Relaxed surfaces of CuTeSeAu3 (R3m)

Miller indices refer to the conventional cell with roughly a = 6.7 Å, c = 11.9 Å. A slab's termination, or an adsorbate's site, needn't be the most stable one. Unless it was free, the lattice is the bulk crystal's, which may come from another functional.

A (10-14) slab (18 Au, 6 Cu, 6 Se and 6 Te atoms), relaxed in r2SCAN+rVV10 with the first 12 atoms held:
36
Lattice="6.5304 0 0 0 8.5483 0 0 0 29.477" pbc="T T F"
Te 0 8.311 12.458
Cu 3.265 2.16 12.945
Au 0 2.266 12.964
Se 0 4.634 13.577
Au 1.706 8.207 14.356
Au 4.824 8.207 14.356
Te 3.265 3.322 15.121
Cu 0 5.719 15.609
Au 3.265 5.825 15.627
Se 3.265 8.194 16.241
Au 1.559 3.218 17.019
Au 4.971 3.218 17.019
Te 0 1.602 6.839
Au 0 4.044 7.793
Se 0 6.373 8.357
Cu 3.265 3.483 8.605
Au 1.506 1.623 8.934
Au 5.024 1.623 8.934
Te 3.265 5.626 9.847
Au 3.265 8.141 10.139
Cu 0 6.517 10.599
Se 3.265 1.967 10.691
Au 1.763 5.1 11.91
Au 4.767 5.1 11.91
Cu 3.265 1.349 18.017
Te 0 6.493 17.973
Au 0 0.438 18.366
Se 0 2.804 18.805
Au 1.732 5.726 19.749
Au 4.798 5.726 19.749
Au 3.265 3.167 19.882
Te 3.265 0.438 20.433
Cu 0 3.988 20.878
Au 1.313 1.829 21.558
Au 5.217 1.829 21.558
Se 3.265 5.125 21.564

A (10-14) slab (18 Au, 6 Cu, 6 Se and 6 Te atoms), relaxed in r2SCAN+rVV10 with the first 12 atoms held:
36
Lattice="6.5304 0 0 0 8.5483 0 0 0 29.477" pbc="T T F"
Te 0 8.311 12.458
Cu 3.265 2.16 12.945
Au 0 2.266 12.964
Se 0 4.634 13.577
Au 1.706 8.207 14.356
Au 4.824 8.207 14.356
Te 3.265 3.322 15.121
Cu 0 5.719 15.609
Au 3.265 5.825 15.627
Se 3.265 8.194 16.241
Au 1.559 3.218 17.019
Au 4.971 3.218 17.019
Te 0 1.662 6.83
Au 0 4.113 7.773
Se 0 6.438 8.346
Cu 3.265 3.637 8.618
Au 1.52 1.741 8.912
Au 5.011 1.741 8.912
Te 3.265 5.766 9.896
Au 3.265 8.287 10.15
Cu 0 6.527 10.591
Se 3.265 2.124 10.678
Au 1.778 5.181 11.957
Au 4.752 5.181 11.957
Cu 3.265 1.368 18.029
Te 0 6.451 17.993
Au 0 0.401 18.385
Se 0 2.774 18.794
Au 1.725 5.671 19.771
Au 4.805 5.671 19.771
Au 3.265 3.108 19.982
Te 3.265 0.363 20.397
Cu 0 3.904 20.892
Au 1.307 1.735 21.549
Au 5.223 1.735 21.549
Se 3.265 5.098 21.589

A (10-11) slab (18 Au, 6 Cu, 6 Se and 6 Te atoms), relaxed in r2SCAN+rVV10 with the first 16 atoms held:
36
Lattice="6.5304 0 0 0 8.8917 0 0 0 29.6256" pbc="T T F"
Au 1.559 0.948 12.252
Au 4.971 0.948 12.252
Au 1.706 5.394 12.252
Au 4.824 5.394 12.252
Se 0 2.066 13.769
Se 3.265 6.512 13.769
Cu 0 4.153 14.746
Au 3.265 4.249 14.697
Cu 3.265 8.599 14.746
Au 0 8.695 14.697
Te 3.265 1.941 15.792
Te 0 6.387 15.792
Au 1.559 2.996 17.374
Au 4.971 2.996 17.374
Au 1.706 7.442 17.374
Au 4.824 7.442 17.374
Se 2.622 4.376 8.165
Se 0.644 8.822 8.165
Au 4.944 0.542 8.789
Au 4.852 4.988 8.789
Au 2.904 2.219 9.341
Au 0.361 6.665 9.341
Cu 0.436 1.635 9.967
Cu 2.83 6.081 9.967
Te 0.006 4.233 10.705
Te 3.259 8.679 10.705
Se 6.486 4.156 18.87
Se 3.31 8.602 18.87
Cu 3.457 2.069 19.319
Cu 6.339 6.514 19.319
Au 1.335 2.949 20.522
Au 1.93 7.395 20.522
Au 5.363 1.259 20.992
Au 4.432 5.705 20.992
Te 3.669 3.264 21.669
Te 6.126 7.71 21.669

A (01-12) slab (15 Au, 5 Cu, 5 Se and 5 Te atoms), relaxed in r2SCAN+rVV10 with the first 16 atoms held:
30
Lattice="5.5161 0 0 0 6.5304 0 0 0 34.7933" pbc="T T F"
Te 2.019 3.265 12.837
Au 0.159 1.559 13.229
Au 0.159 4.971 13.229
Se 3.851 0 13.704
Cu 2.169 0 15.279
Au 2.179 3.265 15.386
Te 0.368 0 16.965
Au 4.024 1.706 17.357
Au 4.024 4.824 17.357
Se 2.2 3.265 17.832
Cu 0.519 3.265 19.407
Au 0.528 0 19.514
Te 4.234 3.265 21.093
Au 2.374 1.559 21.485
Au 2.374 4.971 21.485
Se 0.55 0 21.961
Au 2.611 3.265 8.609
Te 2.934 0 8.705
Au 0.784 1.409 9.2
Au 0.784 5.121 9.2
Se 4.802 3.265 9.636
Au 3.372 0 11.264
Cu 4.305 3.265 11.857
Cu 3.931 0 22.949
Au 5.068 3.265 23.535
Cu 2.959 3.265 25.025
Te 3.241 0 25.312
Au 1.16 1.541 25.41
Au 1.16 4.989 25.41
Se 5.043 3.265 26.095
